Relaxed surfaces of Zr3W2N8 (Cmce)

Miller indices refer to the conventional cell with roughly a = 6.5 Å, b = 12.2 Å, c = 8.9 Å. A slab's termination, or an adsorbate's site, needn't be the most stable one. Unless it was free, the lattice is the bulk crystal's, which may come from another functional.

A (131) slab (64 N, 16 W and 24 Zr atoms), relaxed in r2SCAN with the first 52 atoms held:
104
Lattice="10.9204 0 0 5.1554 9.946 0 0 0 29.7346" pbc="T T F"
Zr 7.581 5.858 11.808
N 12.24 7.68 11.79
N 7.633 0.829 11.998
N 2.232 0.863 12.026
W 11.405 1.339 12.354
N 8.575 3.797 12.362
N 3.115 3.631 12.573
N 3.849 6.711 13.023
N 9.25 6.676 12.996
Zr 4.042 1.531 13.096
W 7.599 2.297 13.107
Zr 4.851 4.72 13.257
Zr 10.311 4.72 13.257
N 9.998 9.545 13.254
N 15.779 9.841 13.26
W 13.022 7.143 13.407
Zr 5.659 7.909 13.418
N 5.852 2.73 13.491
N 11.372 2.764 13.518
N 6.586 5.809 13.941
N 12.046 5.643 14.152
W 9.216 8.102 14.16
N 7.469 8.577 14.488
N 12.989 8.612 14.516
N 8.381 1.76 14.724
Zr 2.12 3.582 14.706
Zr 9.502 0.014 15.028
N 3.242 1.836 15.01
N 3.789 4.931 15.219
N 9.309 4.966 15.246
W 7.562 5.441 15.575
N 4.732 7.899 15.582
N 10.192 7.733 15.793
N 11.171 0.832 16.217
N 5.771 0.867 16.244
Zr 11.119 5.633 16.317
W 3.756 6.399 16.328
N 11.919 3.701 16.474
N 6.78 3.997 16.481
Zr 6.467 8.822 16.478
Zr 11.928 8.822 16.478
W 4.023 1.299 16.628
Zr 7.581 2.065 16.639
N 12.929 6.832 16.711
N 7.529 6.866 16.739
N 13.663 9.911 17.162
W 11.138 2.258 17.38
N 8.203 9.745 17.373
N 9.39 2.733 17.709
N 3.99 2.768 17.736
N 4.538 5.862 17.945
Zr 9.197 7.684 17.927
N 8.47 8.88 8.345
N 5.344 3.287 8.61
N 5.528 6.944 8.565
Zr 4.903 5.162 9.301
W 9.219 7.663 9.414
N 11.065 8.022 9.384
N 7.947 2.357 9.546
N 6.012 9.751 9.555
Zr 2.804 0.425 9.838
N 2.227 2.565 9.856
N 2.943 5.335 9.889
Zr 12.845 7.17 9.95
W 5.285 8.154 9.887
N 14.321 8.572 9.911
N 8.65 5.746 9.99
W 6.115 2.654 10.068
Zr 9.421 3.816 10.304
Zr 8.882 0.678 10.354
N 4.999 1.241 10.725
N 10.345 1.879 10.909
W 2.121 3.954 10.92
N 8.866 8.633 10.901
N 5.896 4.335 11.034
N 11.246 4.532 11.174
Zr 10.833 9.258 11.361
N 6.107 7.35 11.457
N 10.671 6.193 18.277
Zr 5.945 4.284 18.373
N 5.532 9.011 18.56
N 10.882 9.208 18.701
N 1.278 1.717 18.825
N 7.912 4.909 18.834
W 14.657 9.588 18.815
N 6.624 2.356 19.01
Zr 2.741 2.919 19.381
Zr 7.357 9.727 19.431
W 5.508 0.942 19.666
N 8.128 7.796 19.744
N 13.377 4.971 19.824
W 11.493 5.388 19.847
Zr 3.933 6.373 19.785
N 13.836 8.207 19.846
N 9.396 1.031 19.878
Zr 8.818 3.172 19.897
N 3.676 1.24 20.188
N 10.766 3.791 20.18
W 7.559 5.879 20.321
N 5.713 5.52 20.35
Zr 11.875 8.381 20.434
N 6.278 0.309 21.125
N 11.25 6.599 21.169
N 8.308 4.663 21.389

A (110) slab (32 N, 8 W and 12 Zr atoms), relaxed in r2SCAN with the first 22 atoms held:
52
Lattice="6.9439 0 0 0 8.7911 0 0 0 27.5693" pbc="T T F"
N 1.339 0.037 11.684
W 5.113 1.027 11.709
Zr 1.774 2.198 11.779
N 6.214 6.551 12.289
N 6.451 2.24 12.415
Zr 6.332 4.396 12.352
Zr 3.947 6.593 12.925
W 0.608 7.764 12.995
N 4.382 8.754 13.02
N 4.272 4.433 13.23
N 2.026 6.793 13.743
N 2.184 2.397 13.826
N 6.882 0.037 14.339
N 6.772 4.358 14.549
Zr 0.263 2.198 14.644
W 3.602 3.368 14.574
Zr 4.821 0 15.217
N 4.703 6.635 15.155
N 4.94 2.156 15.28
Zr 2.436 6.593 15.79
N 2.871 4.433 15.886
W 6.041 5.423 15.86
N 6.374 4.928 8.116
N 5.112 2.356 8.189
N 2.926 4.741 8.747
W 6.437 3.339 8.941
Zr 3.323 2.795 9.055
N 1.185 2.069 9.258
N 0.8 6.796 9.549
Zr 5.629 6.113 9.709
Zr 0.596 0.038 9.755
W 2.151 5.591 10.139
N 5.63 8.725 10.298
N 5.561 4.151 10.415
N 3.643 6.46 10.843
N 3.681 1.994 10.982
N 1.433 4.304 11.328
N 2.777 8.699 16.241
N 0.528 6.389 16.588
N 0.567 2.064 16.727
N 5.593 8.547 17.154
N 5.523 4.329 17.271
W 2.058 1.195 17.43
Zr 3.614 4.434 17.814
Zr 5.524 1.718 17.86
N 3.41 2.401 18.02
N 3.025 6.465 18.311
Zr 0.887 7.19 18.514
W 4.717 7.735 18.628
N 1.284 0.346 18.822
N 6.042 6.752 19.38
N 4.78 0.533 19.454

A (011) slab (48 N, 12 W and 18 Zr atoms), relaxed in r2SCAN with the first 32 atoms held:
78
Lattice="6.4785 0 0 0 15.1058 0 0 0 25.8612" pbc="T T F"
N 1.501 6.261 11.135
N 4.978 6.261 11.135
N 1.501 13.857 11.075
N 4.978 13.857 11.075
Zr 1.62 10.209 11.212
Zr 4.859 10.209 11.212
N 3.239 3.699 11.713
N 0 11.396 11.817
W 0 1.597 11.894
Zr 3.239 7.431 11.927
Zr 3.239 14.984 11.927
N 0 3.467 12.038
W 0 13.266 11.96
N 3.239 11.164 12.141
Zr 1.62 4.654 12.642
Zr 4.859 4.654 12.642
N 1.501 8.602 12.719
N 4.978 8.602 12.719
N 1.501 1.006 12.78
N 4.978 1.006 12.78
N 3.239 6.068 13.602
W 0 7.954 13.565
N 0 6.019 13.67
N 0 13.79 13.826
N 3.239 13.839 13.758
W 3.239 11.903 13.864
N 1.738 3.746 14.649
N 4.74 3.746 14.649
N 1.738 11.255 14.709
N 4.74 11.255 14.709
Zr 1.62 0.098 14.787
Zr 4.859 0.098 14.787
N 2.211 9.952 7.525
N 5.069 8.853 7.57
N 3.047 13.451 7.923
N 6.28 0.048 7.981
N 2.97 6.88 8.01
W 3.418 8.606 8.29
Zr 0.004 10.069 8.316
W 2.942 11.603 8.389
Zr 6.477 2.148 8.581
N 0.201 6.189 8.802
N 1.853 3.306 8.898
Zr 4.663 14.345 8.991
Zr 2.036 5.476 9.101
N 4.641 11.265 9.12
Zr 1.476 14.401 9.095
N 4.741 3.034 9.186
N 1.422 11.678 9.392
N 3.211 0.624 9.757
W 3.219 2.609 10.01
N 0.075 9.017 10.063
N 0.398 1.105 10.171
N 3.306 8.884 10.239
W 6.421 7.05 10.347
N 3.243 1.252 15.255
N 6.446 8.534 15.309
W 2.934 6.602 15.438
W 3.202 3.093 15.458
Zr 5.958 5.135 15.719
Zr 0 12.503 15.707
N 0.039 1.136 15.82
N 3.249 8.351 15.786
Zr 1.611 9.84 16.139
Zr 4.853 9.843 16.137
N 1.326 6.181 16.293
N 4.806 13.673 16.349
N 1.68 13.665 16.355
N 3.993 5.617 16.627
N 6.477 10.805 16.919
W 3.242 12.796 16.871
W 0.712 2.207 17.177
N 3.229 10.943 17.171
N 2.638 3.035 17.319
N 0.135 3.987 17.424
Zr 2.07 4.902 17.708
N 1.285 1.106 18.839
N 0.099 1.261 18.877

A (100) slab (64 N, 16 W and 24 Zr atoms), relaxed in r2SCAN with the first 40 atoms held:
104
Lattice="8.7911 0 0 0 12.2841 0 0 0 27.957" pbc="T T F"
Zr 0 0 12.359
N 6.635 0.134 12.359
W 3.368 1.378 12.359
N 2.397 2.982 12.359
N 6.793 3.16 12.359
W 7.764 4.764 12.359
N 2.24 6.008 12.359
Zr 4.396 6.142 12.359
N 6.551 6.276 12.359
W 1.027 7.52 12.359
N 1.998 9.124 12.359
N 6.394 9.302 12.359
W 5.423 10.906 12.359
N 2.156 12.15 12.359
N 4.433 1.413 13.86
N 0.037 4.729 13.86
N 8.754 7.555 13.86
N 4.358 10.871 13.86
Zr 6.593 1.843 13.978
Zr 2.198 4.299 13.978
Zr 6.593 7.985 13.978
Zr 2.198 10.442 13.978
N 8.754 1.413 14.097
N 4.358 4.729 14.097
N 4.433 7.555 14.097
N 0.037 10.871 14.097
Zr 4.396 0 15.598
N 6.551 0.134 15.598
W 1.027 1.378 15.598
N 1.998 2.982 15.598
N 6.394 3.16 15.598
W 5.423 4.764 15.598
N 2.156 6.008 15.598
Zr 0 6.142 15.598
N 6.635 6.276 15.598
W 3.368 7.52 15.598
N 2.397 9.124 15.598
N 6.793 9.302 15.598
W 7.764 10.906 15.598
N 2.24 12.15 15.598
N 5.947 3.466 6.937
N 7.24 9.609 6.937
N 8.73 0.758 7.49
Zr 6.886 1.611 7.513
N 4.457 6.9 7.49
Zr 6.301 7.753 7.513
N 7.31 6.117 8.425
N 5.876 12.259 8.425
W 6.194 4.367 8.464
W 6.992 10.509 8.464
W 0.895 0.473 9.017
N 2.228 5.144 8.998
W 3.501 6.615 9.017
N 2.168 11.287 8.998
N 2.284 1.713 9.109
N 7.167 2.891 9.111
N 2.112 7.855 9.109
N 6.02 9.033 9.111
Zr 3.952 0.014 9.434
Zr 0.443 6.156 9.434
N 4.698 4.336 9.568
N 8.488 10.478 9.568
Zr 2.842 3.454 10.085
Zr 1.554 9.596 10.085
N 8.585 0.914 10.516
N 4.602 7.056 10.516
N 4.412 1.625 10.801
Zr 6.611 1.807 10.792
N 8.774 7.767 10.801
Zr 6.576 7.949 10.792
N 0.007 4.787 10.895
N 4.388 10.929 10.895
N 8.784 1.355 17.062
N 4.403 7.497 17.062
Zr 2.18 4.336 17.165
N 4.379 4.517 17.156
Zr 2.216 10.478 17.165
N 0.017 10.66 17.156
N 0.206 5.229 17.441
N 4.189 11.371 17.441
Zr 5.95 2.688 17.872
Zr 7.237 8.83 17.872
N 4.093 1.807 18.389
N 0.303 7.949 18.389
Zr 4.839 6.129 18.523
Zr 8.348 12.271 18.523
N 1.624 3.251 18.846
N 6.507 4.429 18.848
N 2.771 9.393 18.846
N 6.68 10.571 18.848
W 7.897 5.669 18.94
W 5.29 11.811 18.94
N 6.564 0.998 18.959
N 6.623 7.14 18.959
N 1.481 0.026 19.532
W 2.597 1.776 19.493
N 2.915 6.168 19.532
W 1.799 7.918 19.493
Zr 1.905 4.531 20.444
Zr 2.49 10.673 20.444
N 0.061 5.384 20.467
N 4.334 11.526 20.467
N 2.844 2.676 21.02
N 1.552 8.818 21.02
